Relaxed crystal structures

Ni3Al2 (R-3m), relaxed in r2SCAN:
{"group": "R-3m", "cell": {"a": 4.005, "c": 24.694}, "sites": [["Ni", "3a", 0, 0, 0], ["Ni", "6c", 0, 0, 0.0998], ["Al", "6c", 0, 0, 0.1997], ["Ni", "6c", 0, 0, 0.298], ["Al", "6c", 0, 0, 0.3962], ["Ni", "3b", 0, 0, 0.5]]}

Ni5Al3 (R-3m), relaxed in r2SCAN:
{"group": "R-3m", "cell": {"a": 3.995, "c": 19.712}, "sites": [["Ni", "3a", 0, 0, 0], ["Ni", "6c", 0, 0, 0.1261], ["Al", "6c", 0, 0, 0.2545], ["Ni", "6c", 0, 0, 0.3774], ["Al", "3b", 0, 0, 0.5]]}

Ni4CuAl3 (R-3m), relaxed in r2SCAN:
{"group": "R-3m", "cell": {"a": 4.018, "c": 19.728}, "sites": [["Cu", "3a", 0, 0, 0], ["Ni", "6c", 0, 0, 0.1262], ["Al", "6c", 0, 0, 0.2529], ["Ni", "6c", 0, 0, 0.3769], ["Al", "3b", 0, 0, 0.5]]}

Ni5PtAl4 (R-3m), no spin, relaxed in r2SCAN:
{"group": "R-3m", "cell": {"a": 4.064, "c": 25.196}, "sites": [["Ni", "3a", 0, 0, 0], ["Ni", "6c", 0, 0, 0.0991], ["Al", "6c", 0, 0, 0.2035], ["Ni", "6c", 0, 0, 0.2979], ["Al", "6c", 0, 0, 0.3931], ["Pt", "3b", 0, 0, 0.5]]}

Ni3GaAl (R-3m), relaxed in r2SCAN:
{"group": "R-3m", "cell": {"a": 4.01, "c": 24.773}, "sites": [["Ni", "3a", 0, 0, 0], ["Ni", "6c", 0, 0, 0.1], ["Al", "6c", 0, 0, 0.1992], ["Ni", "6c", 0, 0, 0.2974], ["Ga", "6c", 0, 0, 0.3958], ["Ni", "3b", 0, 0, 0.5]]}

Ni5CuGa2Al2 (R-3m), no spin, relaxed in r2SCAN:
{"group": "R-3m", "cell": {"a": 4.03, "c": 24.755}, "sites": [["Cu", "3a", 0, 0, 0], ["Ni", "6c", 0, 0, 0.1003], ["Al", "6c", 0, 0, 0.1993], ["Ni", "6c", 0, 0, 0.2981], ["Ga", "6c", 0, 0, 0.3975], ["Ni", "3b", 0, 0, 0.5]]}

Ni4CuBeAl2 (R-3m), no spin, relaxed in r2SCAN:
{"group": "R-3m", "cell": {"a": 3.939, "c": 19.302}, "sites": [["Cu", "3a", 0, 0, 0], ["Ni", "6c", 0, 0, 0.1285], ["Al", "6c", 0, 0, 0.2518], ["Ni", "6c", 0, 0, 0.3805], ["Be", "3b", 0, 0, 0.5]]}

Ni5CuGa2Al2 (R-3m), relaxed in r2SCAN:
{"group": "R-3m", "cell": {"a": 4.031, "c": 24.762}, "sites": [["Cu", "3a", 0, 0, 0], ["Ni", "6c", 0, 0, 0.1004], ["Ga", "6c", 0, 0, 0.2006], ["Ni", "6c", 0, 0, 0.2985], ["Al", "6c", 0, 0, 0.3965], ["Ni", "3b", 0, 0, 0.5]]}
